Relaxed structures from a DFT study of these cases:
- dicarbonyl(cyclopentadienyl)(ethyl)ruthenium adsorbed on Cu2O(100) with 5.6 bridging OH per nm² (a model of copper's native oxide)
- the reaction RuCpEt(CO)2 → Ru(C5H5)(CO)2* + Et* (RuCpEt(CO)2 = dicarbonyl(cyclopentadienyl)(ethyl)ruthenium) on Cu2O(100) with 5.6 bridging OH per nm² (a model of copper's native oxide)
- the reaction O-H* + RuCpEt(CO)2 → O-RuEt(CO)2* + CpH (RuCpEt(CO)2 = dicarbonyl(cyclopentadienyl)(ethyl)ruthenium) on Cu2O(100) with 5.6 bridging OH per nm² (a model of copper's native oxide)
- the reaction RuCpEt(CO)2 → C9H9O2Ru* + H* (by C-H scission; RuCpEt(CO)2 = dicarbonyl(cyclopentadienyl)(ethyl)ruthenium) on Cu2O(100) with 5.6 bridging OH per nm² (a model of copper's native oxide)
- the reaction O-H* + RuCpEt(CO)2 → O-Ru(C5H5)(CO)2* + C2H6 (RuCpEt(CO)2 = dicarbonyl(cyclopentadienyl)(ethyl)ruthenium) on Cu2O(100) with 5.6 bridging OH per nm² (a model of copper's native oxide)
- the reaction RuCpEt(CO)2 → Ru(C5H5)Et(CO)* + CO (RuCpEt(CO)2 = dicarbonyl(cyclopentadienyl)(ethyl)ruthenium) on Cu2O(100) with 5.6 bridging OH per nm² (a model of copper's native oxide)

They can include metastable forms and reference structures, such as a clean host or a free molecule. Learned potentials proposed many of the starting structures, and made any amorphous part.

A slab (C4Cu64H20O42Ru), relaxed in r2SCAN+rVV10 with the first 56 atoms held:
131
Lattice="11.9648 0 0 0 11.9648 0 0 0 30" pbc="T T F"
H 2.984 0.804 6.008
H 8.967 0.816 6.012
H 5.975 3.802 6.002
H 11.955 3.81 6.005
H 2.991 6.791 6.003
H 8.97 6.787 6
H -0.001 9.783 6.015
H 5.982 9.79 6.003
O 5.976 2.989 6.521
O 11.957 2.994 6.521
O 2.989 5.976 6.522
O 8.971 5.975 6.521
O 5.98 8.975 6.521
O 11.962 8.967 6.53
O 2.984 11.954 6.526
O 8.966 11.963 6.525
Cu 1.565 0.014 7.71
Cu 4.402 0.014 7.711
Cu 7.549 0.019 7.712
Cu 10.384 0.017 7.71
Cu 1.411 3.013 7.706
Cu 4.558 3.011 7.706
Cu 7.394 3.013 7.707
Cu 10.54 3.014 7.707
Cu 1.57 6.001 7.706
Cu 4.406 5.999 7.708
Cu 7.552 5.999 7.706
Cu 10.388 6.001 7.708
Cu 1.416 8.988 7.714
Cu 4.563 8.997 7.706
Cu 7.397 8.995 7.708
Cu 10.542 8.988 7.713
O 5.975 0.001 8.656
O 2.984 2.988 8.651
O 8.967 2.99 8.653
O 5.98 5.982 8.652
O 11.962 5.983 8.652
O 2.992 8.972 8.655
O 8.968 8.971 8.656
O 11.957 11.963 8.655
Cu 2.983 1.487 9.714
Cu 5.978 1.505 9.71
Cu 8.969 1.488 9.714
Cu 11.958 1.503 9.708
Cu 2.985 4.491 9.708
Cu 5.98 4.481 9.716
Cu 8.97 4.493 9.71
Cu 11.96 4.482 9.714
Cu 2.989 7.469 9.715
Cu 5.978 7.486 9.708
Cu 8.969 7.469 9.718
Cu 11.961 7.485 9.71
Cu 2.986 10.476 9.71
Cu 5.977 10.464 9.717
Cu 8.969 10.476 9.71
Cu 11.958 10.46 9.715
O 6.007 2.989 10.79
O 11.94 2.989 10.788
O 3.006 5.979 10.789
O 8.986 5.978 10.792
O 5.912 8.971 10.791
O 11.945 8.97 10.787
O 3.006 11.961 10.792
O 8.988 11.962 10.793
Cu 1.477 2.992 11.847
Cu 1.482 8.968 11.841
Cu 7.414 8.971 11.85
Cu 10.429 8.969 11.832
Cu 1.514 0.019 11.857
Cu 4.496 0.001 11.865
Cu 10.485 0.012 11.866
Cu 4.508 2.994 11.85
Cu 7.487 2.978 11.882
Cu 10.465 2.98 11.886
Cu 1.514 5.953 11.853
Cu 4.498 5.967 11.858
Cu 7.497 5.971 11.867
Cu 10.481 5.95 11.865
Cu 4.44 8.974 11.9
Cu 7.498 11.958 11.87
O 0.029 0.028 12.928
O 2.994 3.009 12.886
O 0.027 5.923 12.921
O 5.993 5.958 12.923
O 8.925 8.97 12.89
O 5.994 11.962 12.928
O 8.975 2.973 12.963
O 2.936 8.991 12.967
Cu 11.844 7.52 13.822
Cu 11.841 10.38 13.809
Cu 9.004 1.397 13.905
Cu 3.027 1.456 13.857
Cu 0.013 1.595 13.888
Cu 5.988 1.566 13.882
Cu 0.008 4.379 13.907
Cu 5.989 4.392 13.882
Cu 3.022 4.563 13.857
Cu 8.982 4.556 13.893
Cu 8.973 7.404 13.856
Cu 5.973 7.529 13.863
Cu 5.96 10.389 13.867
Cu 9 10.525 13.868
Cu 2.922 7.472 13.995
Cu 2.911 10.53 13.979
O 11.602 8.953 14.888
O 5.84 8.956 15.017
O 2.989 0.065 15.06
O 5.932 2.979 15.07
O 11.902 2.981 15.109
O 2.971 5.962 15.053
O 8.927 5.992 15.051
O 8.967 11.93 15.069
H 3.79 0.036 15.6
H 6.722 2.978 15.625
H 3.745 5.969 15.629
H 9.715 6.004 15.609
H 9.756 11.921 15.625
H 0.719 2.984 15.674
H 6.546 8.967 15.674
Ru 1.371 9.032 15.907
H 0.074 11.819 16.039
C 2.972 9.526 16.7
C 1.367 7.567 16.966
C 0.367 11.583 17.072
H 1.371 0.023 17.206
O 3.916 9.905 17.247
H 11.244 9.711 17.252
C 0.295 10.1 17.364
H 11.653 0.17 17.736
O 1.346 6.648 17.663
H 0.66 9.874 18.365

A slab (C9Cu64H26O42Ru), relaxed in r2SCAN+rVV10 with the first 56 atoms held:
142
Lattice="11.9648 0 0 0 11.9648 0 0 0 30" pbc="T T F"
H 2.984 0.804 6.008
H 8.967 0.816 6.012
H 5.975 3.802 6.002
H 11.955 3.81 6.005
H 2.991 6.791 6.003
H 8.97 6.787 6
H -0.001 9.783 6.015
H 5.982 9.79 6.003
O 5.976 2.989 6.521
O 11.957 2.994 6.521
O 2.989 5.976 6.522
O 8.971 5.975 6.521
O 5.98 8.975 6.521
O 11.962 8.967 6.53
O 2.984 11.954 6.526
O 8.966 11.963 6.525
Cu 1.565 0.014 7.71
Cu 4.402 0.014 7.711
Cu 7.549 0.019 7.712
Cu 10.384 0.017 7.71
Cu 1.411 3.013 7.706
Cu 4.558 3.011 7.706
Cu 7.394 3.013 7.707
Cu 10.54 3.014 7.707
Cu 1.57 6.001 7.706
Cu 4.406 5.999 7.708
Cu 7.552 5.999 7.706
Cu 10.388 6.001 7.708
Cu 1.416 8.988 7.714
Cu 4.563 8.997 7.706
Cu 7.397 8.995 7.708
Cu 10.542 8.988 7.713
O 5.975 0.001 8.656
O 2.984 2.988 8.651
O 8.967 2.99 8.653
O 5.98 5.982 8.652
O 11.962 5.983 8.652
O 2.992 8.972 8.655
O 8.968 8.971 8.656
O 11.957 11.963 8.655
Cu 2.983 1.487 9.714
Cu 5.978 1.505 9.71
Cu 8.969 1.488 9.714
Cu 11.958 1.503 9.708
Cu 2.985 4.491 9.708
Cu 5.98 4.481 9.716
Cu 8.97 4.493 9.71
Cu 11.96 4.482 9.714
Cu 2.989 7.469 9.715
Cu 5.978 7.486 9.708
Cu 8.969 7.469 9.718
Cu 11.961 7.485 9.71
Cu 2.986 10.476 9.71
Cu 5.977 10.464 9.718
Cu 8.969 10.476 9.71
Cu 11.958 10.46 9.715
O 5.985 2.991 10.791
O 11.936 2.991 10.786
O 2.978 5.977 10.784
O 8.972 5.977 10.796
O 5.989 8.971 10.789
O 11.96 8.969 10.792
O 2.986 11.962 10.793
O 8.984 11.962 10.793
Cu 4.482 5.978 11.838
Cu 1.461 2.951 11.856
Cu 4.484 2.952 11.852
Cu 7.468 2.978 11.877
Cu 10.454 2.985 11.872
Cu 1.485 5.984 11.858
Cu 7.468 5.976 11.855
Cu 10.458 5.988 11.881
Cu 1.491 9 11.859
Cu 4.499 9.001 11.865
Cu 7.481 8.97 11.864
Cu 10.481 8.965 11.878
Cu 10.474 11.944 11.871
Cu 1.502 11.953 11.88
Cu 4.484 11.963 11.864
Cu 7.496 11.963 11.871
O 5.991 0.009 12.924
O 2.971 2.9 12.895
O 8.964 2.967 12.949
O 5.967 5.977 12.915
O 11.962 5.995 12.939
O 2.994 9.049 12.915
O 8.98 8.969 12.932
O 0.004 11.94 12.947
Cu 3.032 4.51 13.766
Cu 3.022 7.452 13.811
Cu 3.012 1.37 13.903
Cu 9.008 1.397 13.9
Cu 5.973 1.574 13.882
Cu 11.93 1.554 13.882
Cu -0.001 4.404 13.857
Cu 5.963 4.399 13.86
Cu 8.89 4.548 13.879
Cu 8.897 7.396 13.873
Cu 0.063 7.554 13.909
Cu 5.978 7.557 13.858
Cu 0.044 10.376 13.91
Cu 6.004 10.404 13.874
Cu 8.987 10.54 13.881
Cu 3.008 10.581 13.921
O 3.16 5.967 14.88
O 8.763 5.975 15.039
O 5.964 8.978 15.045
O 2.974 0.002 15.144
O 5.93 2.992 15.067
O 11.945 2.986 15.055
O 0.032 8.964 15.1
O 9 11.944 15.089
H 11.105 3.024 15.53
H 6.745 3 15.585
H 2.476 5.917 15.566
H 0.832 8.976 15.642
H 6.772 8.963 15.572
H 9.838 11.909 15.568
H 3.789 0 15.661
H 9.505 5.964 15.657
H 2.248 3.025 16.216
H 4.317 4.676 16.679
O 10.929 5.364 16.964
C 2.585 3.38 17.18
O 2.152 8.177 17.315
C 3.668 4.253 17.431
C 0.043 5.357 17.382
C 2.012 7.071 17.616
Ru 1.734 5.306 18.103
C 1.976 3.061 18.438
H 1.133 2.403 18.582
C 3.736 4.485 18.842
H 4.465 5.097 19.35
C 2.701 3.731 19.455
H 0.056 6.806 19.65
C 0.849 6.103 19.907
H 0.373 5.247 20.39
H 2.316 7.641 20.366
H 2.477 3.705 20.51
C 1.853 6.769 20.831
H 2.658 6.094 21.127
H 1.363 7.112 21.75

A slab (Cu64H16O40), relaxed in r2SCAN+rVV10 with the first 56 atoms held:
120
Lattice="11.9648 0 0 0 11.9648 0 0 0 30" pbc="T T F"
H 2.984 0.804 6.008
H 8.967 0.816 6.012
H 5.975 3.802 6.002
H 11.955 3.81 6.005
H 2.991 6.791 6.003
H 8.97 6.787 6
H -0.001 9.783 6.015
H 5.982 9.79 6.003
O 5.976 2.989 6.521
O 11.957 2.994 6.521
O 2.989 5.976 6.522
O 8.971 5.975 6.521
O 5.98 8.975 6.521
O 11.962 8.967 6.53
O 2.984 11.954 6.526
O 8.966 11.963 6.525
Cu 1.565 0.014 7.71
Cu 4.402 0.014 7.711
Cu 7.549 0.019 7.712
Cu 10.384 0.017 7.71
Cu 1.411 3.013 7.706
Cu 4.558 3.011 7.706
Cu 7.394 3.013 7.707
Cu 10.54 3.014 7.707
Cu 1.57 6.001 7.706
Cu 4.406 5.999 7.708
Cu 7.552 5.999 7.706
Cu 10.388 6.001 7.708
Cu 1.416 8.988 7.714
Cu 4.563 8.997 7.706
Cu 7.397 8.995 7.708
Cu 10.542 8.988 7.713
O 5.975 0.001 8.656
O 2.984 2.988 8.651
O 8.967 2.99 8.653
O 5.98 5.982 8.652
O 11.962 5.983 8.652
O 2.992 8.972 8.655
O 8.968 8.971 8.656
O 11.957 11.963 8.655
Cu 2.983 1.487 9.714
Cu 5.978 1.505 9.71
Cu 8.969 1.488 9.714
Cu 11.958 1.503 9.708
Cu 2.985 4.491 9.708
Cu 5.98 4.481 9.716
Cu 8.97 4.493 9.71
Cu 11.96 4.482 9.714
Cu 2.989 7.469 9.715
Cu 5.978 7.486 9.708
Cu 8.969 7.469 9.718
Cu 11.961 7.485 9.71
Cu 2.986 10.476 9.71
Cu 5.977 10.464 9.718
Cu 8.969 10.476 9.71
Cu 11.958 10.46 9.715
O 5.971 2.99 10.791
O 11.951 2.99 10.789
O 2.998 5.976 10.788
O 8.96 5.977 10.794
O 5.977 8.971 10.788
O 11.963 8.97 10.793
O 2.985 11.962 10.79
O 8.986 11.962 10.79
Cu 1.475 2.977 11.866
Cu 4.479 2.976 11.865
Cu 7.458 2.987 11.872
Cu 10.456 2.987 11.861
Cu 1.502 5.977 11.856
Cu 4.482 5.972 11.873
Cu 7.472 5.975 11.875
Cu 10.458 5.988 11.858
Cu 1.495 8.973 11.86
Cu 4.492 8.964 11.87
Cu 7.469 8.968 11.861
Cu 10.474 8.972 11.87
Cu 1.504 11.961 11.877
Cu 4.482 11.957 11.859
Cu 7.494 11.957 11.861
Cu 10.477 11.96 11.865
O 0.005 0.001 12.94
O 2.976 2.957 12.923
O 8.96 2.985 12.935
O 5.976 5.972 12.942
O 11.963 5.996 12.916
O 2.992 8.966 12.929
O 8.969 8.971 12.925
O 5.991 11.954 12.912
Cu 2.996 1.394 13.883
Cu 9.002 1.412 13.884
Cu 5.986 1.553 13.87
Cu 11.942 1.581 13.876
Cu 5.966 4.396 13.882
Cu 11.934 4.424 13.864
Cu 2.991 4.533 13.861
Cu 8.996 4.56 13.88
Cu 2.977 7.394 13.875
Cu 8.973 7.395 13.865
Cu 5.985 7.548 13.883
Cu 0.039 7.56 13.879
Cu 0.016 10.386 13.874
Cu 5.995 10.391 13.871
Cu 3.013 10.533 13.881
Cu 8.988 10.545 13.869
O 3.04 5.959 15.032
O 5.924 2.967 15.051
O 11.948 3.009 15.054
O 8.976 5.983 15.062
O 0.008 8.973 15.071
O 5.947 8.976 15.053
O 2.96 11.944 15.069
O 8.99 11.956 15.068
H 6.708 2.975 15.613
H 11.124 3.005 15.556
H 2.266 5.929 15.606
H 9.8 6.015 15.565
H 0.83 9.003 15.576
H 6.738 8.971 15.605
H 9.816 11.927 15.567
H 3.755 11.954 15.616
